Relaxed point defects in ZnAsLaO (P63mc)

Each is one defect in a periodic cell, named by the atoms that it adds and removes. Nearby atoms may have rearranged, and its site needn't be the most stable one. Unless it was free, the lattice is the bulk crystal's, which may come from another functional.

Zn in place of one O atom (As14La14O13Zn15, charge -1, atomic moments summing to 0.5 μB), relaxed in r2SCAN:
56
Lattice="2.0463 10.6328 0 -8.1852 7.0886 0 -2.0463 3.5443 10.8356" pbc="T T T"
Zn -0.025 7.107 0.012
Zn -6.154 10.618 0.002
Zn -2.001 10.653 0.003
Zn -4.147 7.103 0.063
Zn -4.136 14.22 0.067
As -4.048 9.488 0.631
As -6.161 12.957 0.639
As -0.021 2.404 0.668
As -2.074 5.934 0.69
As 0.014 9.445 0.73
As -2.055 13.034 0.656
As -6.236 5.957 0.84
Zn -5.967 17.538 2.591
La -4.087 11.8 2.845
La -0.042 4.671 2.868
La -4.127 4.779 2.905
La -2.012 8.316 2.873
La -0.166 11.946 2.856
La -5.772 8.517 2.964
La -6.174 14.813 3.041
O -2.087 10.656 3.424
O -2.101 3.625 3.451
O -0.155 6.984 3.493
O -3.941 7.056 3.47
O -6.175 10.717 3.463
O -3.959 14.088 3.49
Zn -6.07 17.655 5.097
Zn -2.066 3.528 5.482
Zn -4.061 7.1 5.495
Zn -0.048 7.056 5.526
Zn -2.026 10.649 5.456
Zn -6.152 10.665 5.494
Zn -4.063 14.152 5.517
As -6.155 8.267 6.105
As 0.075 11.774 6.054
As -6.148 15.348 6.129
As -4.094 4.741 6.181
As -2.047 8.302 6.18
As -8.214 11.8 6.18
As -4.085 11.798 6.172
La -2.061 5.927 8.304
La -8.205 9.447 8.271
La -4.118 9.467 8.309
La -6.14 12.996 8.297
La -2.057 12.995 8.282
La -8.184 16.549 8.283
La -4.121 16.566 8.273
O -2.057 3.54 8.806
O -4.129 7.118 8.795
O -2.033 10.642 8.816
O -8.174 14.175 8.811
O -4.074 14.199 8.812
O -6.193 10.619 8.866
O -6.148 17.772 8.87
Zn -2.108 3.602 10.809
Zn -4.092 7.141 10.82

Zn in place of one O atom (As14La14O13Zn15, charge -3, atomic moments summing to 0.5 μB), loosely relaxed in r2SCAN:
56
Lattice="2.0463 10.6328 0 -8.1852 7.0886 0 -2.0463 3.5443 10.8356" pbc="T T T"
Zn -0.021 7.102 0.006
Zn -4.092 14.198 0.007
Zn -6.13 17.739 0.179
As -4.063 9.467 0.64
As -6.136 12.981 0.602
As -2.055 13.011 0.638
As -0.003 2.424 0.659
As -6.084 5.896 0.66
As -2.039 5.919 0.685
As -0.014 9.433 0.692
La -5.956 8.359 2.848
La -4.145 11.835 2.85
La 0.018 4.671 2.861
La -4.126 4.809 2.88
La -1.983 8.321 2.874
La -0.238 11.98 2.909
Zn -6.2 17.584 2.88
La -6.148 14.907 2.981
O -6.112 10.622 3.433
O -2.074 3.68 3.465
O -0.141 6.986 3.477
O -3.961 7.098 3.453
O -2.168 10.621 3.461
O -3.933 14.138 3.472
Zn -6.167 17.72 5.251
Zn -2.056 3.556 5.487
Zn -4.092 7.114 5.473
Zn -6.135 10.628 5.456
Zn -2.049 10.636 5.484
Zn -8.207 14.137 5.494
Zn -4.062 14.173 5.49
As -6.161 8.268 6.14
As -6.15 15.347 6.144
As -4.09 4.756 6.178
As -2.045 8.275 6.173
As -8.188 11.794 6.174
As -4.094 11.818 6.161
As -0.005 11.825 6.16
La -4.119 16.568 8.241
La -2.049 5.9 8.343
La -8.201 9.44 8.302
La -4.105 9.456 8.289
La -6.122 13.01 8.277
La -2.028 13.004 8.34
La -8.177 16.546 8.252
O -4.104 7.106 8.803
O -2.04 10.633 8.81
O -6.12 10.66 8.787
O -8.165 14.172 8.799
O -4.079 14.205 8.804
O -6.148 17.717 8.807
O -2.042 3.561 8.866
Zn -4.087 7.12 10.83
Zn -6.119 10.627 10.814
Zn -8.193 14.183 10.823
Zn -4.068 14.179 10.833

Zn in place of one As atom (As13La14O14Zn15, charge +1, atomic moments summing to 0.9 μB), loosely relaxed in r2SCAN:
56
Lattice="2.0463 10.6328 0 -8.1852 7.0886 0 -2.0463 3.5443 10.8356" pbc="T T T"
Zn -2.042 3.588 0.019
Zn -4.089 7.064 0.028
Zn 0.022 7.127 0.023
Zn -2.034 10.645 0.022
Zn -4.091 14.115 0.033
Zn -0.007 2.357 0.716
As -6.129 5.865 0.734
As -2.014 5.94 0.734
As -4.083 9.427 0.728
As 0.043 9.517 0.715
As -6.182 12.937 0.723
As -2.015 12.987 0.737
La -4.099 4.724 2.902
La -0.019 4.736 2.947
La -6.138 8.258 2.935
La -2.053 8.278 2.916
La -4.106 11.811 2.903
La -6.145 15.363 2.911
La -0.017 11.823 2.962
O -4.088 7.086 3.434
O -0.009 7.099 3.432
O -6.147 10.622 3.421
O -2.059 10.636 3.432
O -4.104 14.17 3.421
O -6.143 17.715 3.435
O -2.065 3.559 3.452
Zn -4.101 14.169 5.45
Zn -2.055 3.543 5.478
Zn -4.097 7.087 5.465
Zn -6.143 10.623 5.451
Zn -2.058 10.633 5.464
Zn -8.184 14.187 5.466
Zn -6.139 17.716 5.466
As -4.112 4.729 6.139
As -6.145 8.271 6.148
As -2.057 8.278 6.143
As -8.189 11.82 6.137
As -4.106 11.814 6.138
As -0.01 11.812 6.147
As -6.141 15.36 6.144
La -2.055 5.914 8.241
La -8.177 9.441 8.293
La -4.096 9.459 8.304
La -6.139 12.974 8.286
La -2.062 13.009 8.286
La -4.098 16.546 8.303
La -8.202 16.551 8.289
O -2.033 3.554 8.817
O -4.101 7.106 8.835
O -6.141 10.621 8.844
O -2.042 10.661 8.84
O -8.184 14.17 8.828
O -4.104 14.178 8.842
O -6.15 17.709 8.857
Zn -10.151 10.558 10.809
Zn -8.07 14.178 10.809

Zn in place of one As atom (As13La14O14Zn15, charge +3), loosely relaxed in r2SCAN:
56
Lattice="2.0463 10.6328 0 -8.1852 7.0886 0 -2.0463 3.5443 10.8356" pbc="T T T"
Zn -4.081 7.063 0.019
Zn 0.031 7.129 0.003
Zn -4.079 14.139 0.028
Zn 0.006 2.37 0.595
As -0.023 9.494 0.742
As -6.132 5.905 0.753
As -1.976 5.938 0.761
As -4.112 9.42 0.751
As -2.027 12.944 0.76
As -6.168 12.99 0.751
La -4.077 4.694 2.924
La -2.049 8.266 2.941
La -4.13 11.81 2.925
La -6.122 15.393 2.93
La 0.008 4.816 3.001
La -6.06 8.22 3.014
La -0.074 11.766 3.014
O -1.971 3.504 3.394
O -6.202 10.582 3.399
O -4.094 14.176 3.42
O -6.132 17.798 3.403
O -4.072 7.059 3.463
O 0.013 7.121 3.454
O -2.083 10.625 3.452
Zn -2.027 3.524 5.435
Zn -6.142 10.604 5.444
Zn -4.109 14.165 5.444
Zn -4.079 7.062 5.493
Zn -2.071 10.65 5.488
Zn -8.163 14.203 5.485
Zn -6.139 17.736 5.456
As -4.102 4.697 6.113
As -2.048 8.291 6.136
As -8.173 11.808 6.128
As -4.123 11.814 6.132
As -6.132 15.379 6.144
As -6.133 8.261 6.16
As -0.004 11.818 6.162
La -2.046 5.902 8.083
La -8.166 9.444 8.296
La -4.071 9.474 8.276
La -6.148 12.969 8.276
La -2.076 13.013 8.265
La -4.108 16.521 8.266
La -8.195 16.561 8.286
O -6.121 10.616 8.849
O -2.036 10.669 8.834
O -4.116 14.17 8.827
O -2.035 3.619 8.877
O -4.037 7.063 8.887
O -8.245 14.139 8.869
O -6.128 17.715 8.863
Zn -4.365 7.259 10.798
Zn -4.11 14.172 10.825
Zn -7.955 14.308 10.804
Zn -8.185 20.994 10.804

Zn in place of one As atom (As13La14O14Zn15, charge -1, atomic moments summing to 1 μB), loosely relaxed in r2SCAN:
56
Lattice="2.0463 10.6328 0 -8.1852 7.0886 0 -2.0463 3.5443 10.8356" pbc="T T T"
Zn -4.095 7.111 0.042
Zn -0.007 7.099 0.037
Zn -6.133 10.587 0.042
Zn -2.007 10.654 0.039
Zn -4.105 14.149 0.033
Zn -1.974 3.545 0.084
Zn -8.095 7.139 0.069
Zn -0.002 2.374 0.723
As -6.108 5.866 0.722
As -2.063 5.95 0.724
As -4.05 9.472 0.716
As 0.05 9.469 0.709
As -6.153 12.98 0.715
As -2.057 13.009 0.715
La -0.017 4.708 2.832
La -6.161 8.292 2.833
La 0.026 11.853 2.832
La -4.096 4.746 2.885
La -2.046 8.283 2.874
La -4.082 11.822 2.881
La -6.138 15.362 2.888
O -2.079 3.575 3.44
O -4.094 7.108 3.421
O -0.006 7.099 3.412
O -2.043 10.645 3.414
O -6.123 10.656 3.422
O -4.096 14.179 3.433
O -6.137 17.705 3.434
Zn -4.101 7.101 5.449
Zn -0.012 7.088 5.443
Zn -6.15 10.648 5.443
Zn -2.042 10.635 5.443
Zn -2.058 3.557 5.461
Zn -4.091 14.182 5.464
Zn -6.141 17.726 5.454
As -6.149 8.289 6.136
As -8.2 11.83 6.146
As -4.097 11.821 6.146
As -0.007 11.825 6.135
As -6.151 15.362 6.146
As -4.104 4.749 6.162
As -2.059 8.278 6.153
La -8.194 9.463 8.312
La -4.115 9.459 8.329
La -6.148 13.007 8.314
La -2.048 13.015 8.316
La -8.199 16.543 8.313
La -4.096 16.563 8.325
La -2.067 5.918 8.385
O -2.04 3.528 8.833
O -4.132 7.129 8.833
O -2.05 10.646 8.84
O -6.156 10.655 8.846
O -8.169 14.195 8.829
O -4.087 14.193 8.843
O -6.153 17.727 8.84

Zn in place of one As atom (As13La14O14Zn15, charge -3), relaxed in r2SCAN:
56
Lattice="2.0463 10.6328 0 -8.1852 7.0886 0 -2.0463 3.5443 10.8356" pbc="T T T"
Zn -0.03 7.07 0.048
Zn -4.089 14.191 0.032
Zn -1.933 3.489 0.065
Zn -4.1 7.137 0.056
Zn -8.171 7.224 0.077
Zn -6.251 10.593 0.074
Zn -2.001 10.641 0.064
As -6.116 5.895 0.701
As -2.086 5.916 0.7
As 0.03 9.415 0.697
As -4.057 9.502 0.694
As -6.121 13.028 0.69
As -2.062 13.007 0.7
Zn 0.01 2.373 0.854
La 0.006 4.652 2.762
La -6.206 8.328 2.76
La 0.088 11.86 2.759
La -4.094 4.753 2.874
La -2.045 8.281 2.851
La -4.064 11.82 2.868
La -6.148 15.344 2.867
O -2.114 3.592 3.437
O -4.048 7.075 3.428
O -0.008 7.153 3.427
O -2.095 10.615 3.428
O -6.074 10.691 3.443
O -4.094 14.183 3.443
O -6.134 17.65 3.442
Zn -2.056 3.559 5.446
Zn -4.094 7.101 5.441
Zn -0.02 7.082 5.44
Zn -2.039 10.62 5.439
Zn -6.145 10.66 5.447
Zn -6.138 17.715 5.444
Zn -4.078 14.185 5.47
As -6.15 8.29 6.131
As -0.003 11.822 6.135
As -4.096 4.75 6.182
As -2.056 8.27 6.178
As -8.201 11.826 6.16
As -4.087 11.825 6.168
As -6.146 15.354 6.157
La -8.207 9.469 8.321
La -4.117 9.451 8.325
La -6.147 13.021 8.333
La -2.037 13.002 8.328
La -8.192 16.539 8.321
La -4.092 16.56 8.324
La -2.051 5.921 8.487
O -2.047 3.5 8.81
O -4.15 7.132 8.81
O -2.054 10.624 8.839
O -6.157 10.661 8.846
O -8.138 14.218 8.811
O -6.137 17.736 8.824
O -4.07 14.197 8.85

Zn in place of one As atom (As13La14O14Zn15, charge +2, atomic moments summing to 0.5 μB), relaxed in r2SCAN:
56
Lattice="2.0463 10.6328 0 -8.1852 7.0886 0 -2.0463 3.5443 10.8356" pbc="T T T"
Zn -4.081 7.064 0.021
Zn 0.013 7.121 0.016
Zn -2.036 10.644 0.02
Zn -5.943 10.71 0.005
Zn -4.076 14.119 0.029
Zn -6.078 17.537 0.025
Zn 0.011 2.346 0.606
As -6.106 5.86 0.749
As -2.009 5.934 0.734
As -4.078 9.421 0.737
As 0.015 9.495 0.74
As -6.175 12.977 0.74
As -2.012 12.977 0.736
La -4.079 4.7 2.907
La -2.055 8.272 2.935
La -4.124 11.811 2.914
La -6.126 15.387 2.932
La -0.007 4.803 2.962
La -6.088 8.235 2.954
La -0.066 11.772 2.976
O -1.984 3.506 3.396
O -4.082 7.07 3.446
O 0.004 7.109 3.447
O -6.198 10.602 3.401
O -2.071 10.636 3.447
O -4.099 14.17 3.419
O -6.14 17.773 3.414
Zn -2.038 3.531 5.437
Zn -6.153 10.61 5.443
Zn -4.11 14.165 5.446
Zn -4.1 7.074 5.478
Zn -2.072 10.652 5.486
Zn -8.173 14.199 5.484
Zn -6.147 17.733 5.458
As -4.107 4.706 6.114
As -2.058 8.29 6.133
As -8.188 11.815 6.129
As -4.126 11.817 6.133
As -6.151 8.267 6.151
As -0.012 11.824 6.157
As -6.138 15.373 6.15
La -2.077 5.923 8.136
La -8.181 9.448 8.298
La -4.097 9.467 8.288
La -6.146 12.979 8.284
La -2.071 13.015 8.293
La -4.108 16.538 8.287
La -8.207 16.552 8.292
O -4.09 7.095 8.822
O -6.147 10.628 8.843
O -2.041 10.666 8.839
O -4.105 14.173 8.845
O -2.034 3.622 8.896
O -8.244 14.137 8.883
O -6.151 17.715 8.857
Zn -4.116 7.143 10.826

Zn in place of one As atom (As13La14O14Zn15, charge -2, atomic moments summing to 0.5 μB), loosely relaxed in r2SCAN:
56
Lattice="2.0463 10.6328 0 -8.1852 7.0886 0 -2.0463 3.5443 10.8356" pbc="T T T"
Zn -4.099 7.141 0.047
Zn -0.031 7.064 0.037
Zn -2.001 10.64 0.049
Zn -4.091 14.19 0.03
Zn -1.986 3.512 0.087
Zn -8.175 7.158 0.113
Zn -6.204 10.622 0.089
Zn 0.007 2.368 0.72
As -6.104 5.889 0.715
As -2.089 5.923 0.718
As 0.02 9.405 0.714
As -4.047 9.499 0.715
As -6.123 13.039 0.711
As -2.072 13 0.713
La 0.002 4.68 2.772
La -6.187 8.312 2.768
La 0.059 11.853 2.771
La -4.096 4.749 2.887
La -2.045 8.28 2.864
La -4.069 11.821 2.878
La -6.141 15.35 2.881
O -2.08 3.575 3.433
O -4.101 7.109 3.416
O -0.005 7.085 3.409
O -2.04 10.642 3.413
O -6.109 10.672 3.432
O -4.09 14.182 3.442
O -6.137 17.688 3.436
Zn -4.099 7.105 5.44
Zn -0.014 7.079 5.436
Zn -2.035 10.623 5.438
Zn -6.153 10.655 5.448
Zn -6.138 17.725 5.448
Zn -2.044 3.555 5.452
Zn -4.076 14.186 5.473
As -6.147 8.29 6.131
As -4.092 11.821 6.15
As -0.006 11.823 6.131
As -6.147 15.359 6.145
As -4.085 4.752 6.17
As -2.054 8.267 6.167
As -8.201 11.834 6.161
La -8.202 9.471 8.318
La -4.117 9.453 8.321
La -6.148 13.02 8.326
La -2.038 13.005 8.319
La -8.19 16.544 8.319
La -4.091 16.562 8.317
La -2.052 5.916 8.469
O -2.048 3.513 8.838
O -4.138 7.126 8.835
O -2.056 10.626 8.837
O -6.154 10.664 8.849
O -8.147 14.216 8.837
O -4.071 14.196 8.844
O -6.134 17.735 8.829

Zn in place of one La atom (As14La13O14Zn15, charge -1), loosely relaxed in r2SCAN:
56
Lattice="2.0463 10.6328 0 -8.1852 7.0886 0 -2.0463 3.5443 10.8356" pbc="T T T"
Zn -8.098 7.083 0.013
Zn -4.179 7.097 0.014
Zn -0.026 7.114 0.02
Zn -2.013 10.649 0.032
Zn -6.139 10.662 0.044
Zn -4.088 14.175 0.016
Zn -2.047 3.581 0.054
As 0.006 2.372 0.725
As -2.075 5.951 0.716
As -4.079 9.471 0.717
As 0.043 9.475 0.71
As -6.127 5.874 0.752
As -6.166 13.011 0.758
As -2.014 12.994 0.767
La -4.093 4.732 2.884
La 0.006 4.724 2.871
La -6.136 8.265 2.891
La -2.047 8.283 2.887
La -4.079 11.819 2.88
La 0.007 11.821 2.905
La -6.126 15.371 2.894
O -2.038 3.563 3.421
O -4.084 7.101 3.413
O -0.025 7.078 3.441
O -6.132 10.645 3.428
O -2.049 10.632 3.417
O -4.088 14.172 3.423
O -6.136 17.732 3.428
Zn -2.053 3.532 5.453
Zn -4.137 7.107 5.45
Zn -0.024 7.123 5.474
Zn -6.112 10.621 5.458
Zn -2.022 10.666 5.456
Zn -4.076 14.182 5.451
Zn -6.134 17.755 5.479
As -4.082 4.74 6.142
As -2.093 8.298 6.137
As -8.185 11.799 6.13
As 0.016 11.837 6.147
As -6.139 15.365 6.1
As -6.164 8.294 6.163
As -4.092 11.836 6.15
Zn -8.19 10.415 8.216
La -2.071 5.989 8.299
La -4.216 9.495 8.304
La -1.944 13.011 8.293
La -6.104 13.087 8.31
La -8.182 16.593 8.295
La -4.11 16.583 8.296
O -1.877 3.623 8.831
O -6.317 10.727 8.828
O -2.111 10.682 8.834
O -8.19 14.196 8.842
O -4.029 14.181 8.837
O -4.077 7.161 8.859
O -6.139 17.272 8.934

Zn in place of one La atom (As14La13O14Zn15, charge -2, atomic moments summing to 0.6 μB), loosely relaxed in r2SCAN:
56
Lattice="2.0463 10.6328 0 -8.1852 7.0886 0 -2.0463 3.5443 10.8356" pbc="T T T"
Zn -8.172 7.104 0.009
Zn -4.114 7.111 0.006
Zn -4.088 14.224 0.007
Zn -2.04 3.573 0.074
Zn -0.002 7.109 0.071
Zn -6.144 10.667 0.074
Zn -2.048 10.66 0.062
As -6.135 5.935 0.701
As 0.008 2.395 0.779
As -2.038 5.932 0.778
As -4.089 9.489 0.773
As -0.008 9.465 0.773
As -6.144 13.018 0.777
As -2.029 13.012 0.778
La 0.007 4.748 2.909
La -4.107 4.761 2.859
La -6.131 8.287 2.862
La -2.052 8.297 2.878
La -4.078 11.83 2.874
La 0.009 11.848 2.892
La -6.114 15.387 2.866
O -2.056 3.575 3.424
O -4.102 7.128 3.427
O -0.008 7.118 3.421
O -6.133 10.651 3.43
O -2.03 10.66 3.425
O -4.09 14.191 3.4
O -6.132 17.749 3.42
Zn -2.075 3.581 5.447
Zn -0.005 7.106 5.446
Zn -6.12 10.668 5.45
Zn -4.092 14.206 5.43
Zn -4.093 7.119 5.455
Zn -2.03 10.668 5.453
Zn -6.142 17.729 5.451
As -4.117 4.769 6.108
As -2.051 8.306 6.115
As -4.085 11.857 6.099
As -6.148 15.37 6.099
As -6.171 8.317 6.158
As -8.198 11.807 6.163
As 0.023 11.865 6.159
Zn -8.132 9.524 7.584
La -2.059 5.923 8.316
La -4.102 9.502 8.332
La -6.147 13.03 8.34
La -2.051 13.024 8.321
La -8.164 16.572 8.328
La -4.086 16.566 8.335
O -2.488 3.818 8.946
O -4.071 7.132 8.889
O -2.043 10.647 8.887
O -5.754 10.897 8.926
O -8.203 14.221 8.891
O -4.096 14.202 8.871
O -6.124 17.265 8.939

One interstitial Zn atom (As28La28O28Zn29, charge +2), relaxed in r2SCAN:
113
Lattice="4.0926 -7.0886 10.8356 4.0926 7.0886 10.8356 -14.324 -3.5443 0" pbc="T T T"
As -6.156 -1.189 0.742
La -8.169 -2.379 2.938
La -4.108 -2.376 2.932
La -12.282 -2.359 3.195
O -6.146 -3.55 3.447
O -4.099 -0.005 3.441
O -10.235 -3.54 3.471
O -0.002 0.001 3.475
Zn -8.191 -0.007 5.449
Zn -2.055 -3.553 5.485
Zn -10.215 -3.547 5.51
Zn -6.135 -3.548 5.479
Zn 2.036 -3.533 5.461
Zn -4.092 -0.013 5.473
Zn -0.023 -0.022 5.516
Zn 2.038 3.574 5.51
As -6.131 -5.911 6.144
As -6.14 1.17 6.136
As -10.233 -5.91 6.153
As -8.179 -2.356 6.16
As -4.092 -2.367 6.163
As -0.003 -2.376 6.169
As -2.049 1.176 6.166
As 2.042 1.184 6.216
La -10.253 -8.258 8.239
La -8.182 2.341 8.239
La -8.182 -4.701 8.292
La -4.091 -4.716 8.31
La -0.013 -4.737 8.313
La -10.233 -1.173 8.333
La -6.123 -1.179 8.31
La -2.04 -1.188 8.337
La 2.046 -1.179 8.335
La -4.076 2.349 8.291
La -0.007 2.362 8.353
O -8.184 -7.076 8.836
O -4.1 -7.096 8.828
O 2.053 -3.553 8.837
O -6.14 -3.536 8.842
O -8.179 0.013 8.835
O -4.085 0.001 8.849
O -2.044 -3.553 8.856
O -10.226 -3.533 8.851
O 0.007 -0.005 8.866
O -2.051 3.539 8.85
O 2.042 3.551 8.856
Zn -4.041 -7.059 10.837
Zn -8.187 -6.89 10.835
Zn 1.995 -3.519 10.845
Zn -8.179 -0.055 10.844
Zn -5.978 3.455 10.834
Zn 3.923 6.998 10.838
Zn -0.032 -7.088 10.869
Zn -2.036 -3.552 10.885
Zn -6.127 -3.523 10.867
Zn -4.084 -0.015 10.876
Zn 0.005 -0.011 10.897
Zn 4.082 0.025 10.877
Zn -2.029 3.546 10.878
Zn 2.036 3.53 10.885
Zn -8.187 -9.444 10.954
As -6.14 -8.258 11.561
As -4.104 -4.729 11.568
As 0.011 -4.739 11.575
As 4.094 -4.72 11.568
As -8.184 -4.648 11.602
As -6.136 -1.161 11.578
As -2.043 -1.191 11.579
As 2.065 -1.186 11.579
As -4.039 2.334 11.605
As -8.191 2.365 11.564
As -0.001 2.355 11.587
As 4.093 2.388 11.584
As 1.978 5.879 11.604
La -2.055 -5.913 13.736
La -4.085 -2.363 13.736
La 0.005 -2.375 13.733
La -6.145 -5.876 13.766
La 2.02 -5.926 13.777
La -8.186 -2.335 13.757
La 4.097 -2.332 13.776
La -6.114 1.176 13.771
La -2.029 1.163 13.757
La 2.04 1.181 13.751
La 4.062 4.722 13.779
O -8.186 -7.086 14.306
O -4.12 -7.1 14.252
O -2.047 -3.554 14.256
O 2.075 -3.563 14.252
O -6.141 -3.537 14.27
O -8.188 0.038 14.261
O -4.093 -0.003 14.275
O 0.009 -0.015 14.267
O 4.094 0.009 14.276
O 2.042 3.543 14.285
Zn -2.044 -3.558 16.282
Zn 2.057 -3.561 16.287
Zn -6.148 -3.54 16.298
Zn -4.089 -0.002 16.304
Zn 0.009 -0.016 16.296
Zn 4.08 0.009 16.308
As -6.135 -5.906 16.986
As -4.09 -2.369 16.976
As 0.008 -2.383 16.967
As 4.08 -2.36 16.995
As 2.04 1.175 16.994
As 6.132 1.186 16.978
La -2.023 -1.167 19.069
La 2.046 -1.19 19.14
La 6.119 -1.19 19.131
O -6.147 -3.547 19.672
O -2.037 -3.547 19.668
O 4.088 -0.012 19.679
